Relaxed point defects in SrGa2Se4 (Cccm)

Each is one defect in a periodic cell, named by the atoms that it adds and removes. Nearby atoms may have rearranged, and its site needn't be the most stable one. Unless it was free, the lattice is the bulk crystal's, which may come from another functional.

Sn in place of one Ga atom (Ga15Se32SnSr8, charge -1), relaxed in r2SCAN+rVV10:
56
Lattice="12.5214 0 0 6.2607 -10.8686 0 6.2607 0 -10.9233" pbc="T T T"
Se 10.359 -6.048 -10.922
Se 20.345 -8.215 -9.051
Se 10.896 -2.739 -9.078
Se 17.127 -2.63 -9.05
Se 14.46 -8.368 -8.894
Sr 12.539 -10.796 -8.235
Sr 15.719 -5.485 -8.218
Sr 9.235 -5.41 -8.181
Sr 12.515 -0.016 -8.178
Se 10.995 -8.1 -7.35
Se 17.334 -8.134 -7.256
Se 7.808 -2.679 -7.304
Se 14.069 -2.731 -7.314
Se 14.053 -9.99 -5.469
Se 20.314 -9.99 -5.456
Ga 9.465 -8.262 -5.469
Ga 15.725 -8.261 -5.459
Ga 12.586 -8.032 -5.523
Se 14.238 -6.304 -5.52
Se 10.849 -4.537 -5.465
Se 17.109 -4.536 -5.459
Ga 6.25 -2.815 -5.461
Ga 12.511 -2.815 -5.466
Ga 9.371 -2.584 -5.451
Ga 15.631 -2.583 -5.471
Se 4.781 -0.859 -5.475
Ga 18.847 -8.032 -5.4
Se 7.979 -6.305 -5.404
Se 11.042 -0.858 -5.449
Se 11.071 -8.138 -3.669
Se 17.252 -8.101 -3.575
Se 7.805 -2.734 -3.61
Se 14.066 -2.681 -3.62
Sr 18.799 -10.797 -2.689
Sr 9.46 -5.487 -2.707
Sr 15.497 -5.411 -2.742
Sr 6.254 -0.017 -2.747
Se 8.208 -8.374 -2.034
Se 14.089 -8.217 -1.873
Se 10.869 -2.632 -1.874
Se 4.638 -2.742 -1.847
Se 11.139 -10.067 0
Se 17.334 -9.899 0
Ga 9.469 -8.371 -0.001
Ga 15.644 -8.229 0.001
Ga 12.57 -8.088 -0.002
Sn 6.42 -7.58 -0.006
Se 10.918 -6.352 0
Se 7.903 -4.591 -0.001
Se 13.969 -4.484 -0.001
Ga 6.194 -2.882 0.001
Ga 12.412 -2.711 0
Ga 3.049 -2.635 -0.001
Ga 9.354 -2.586 -0.001
Se 7.665 -0.92 -0.001
Se 1.467 -0.831 -0.001
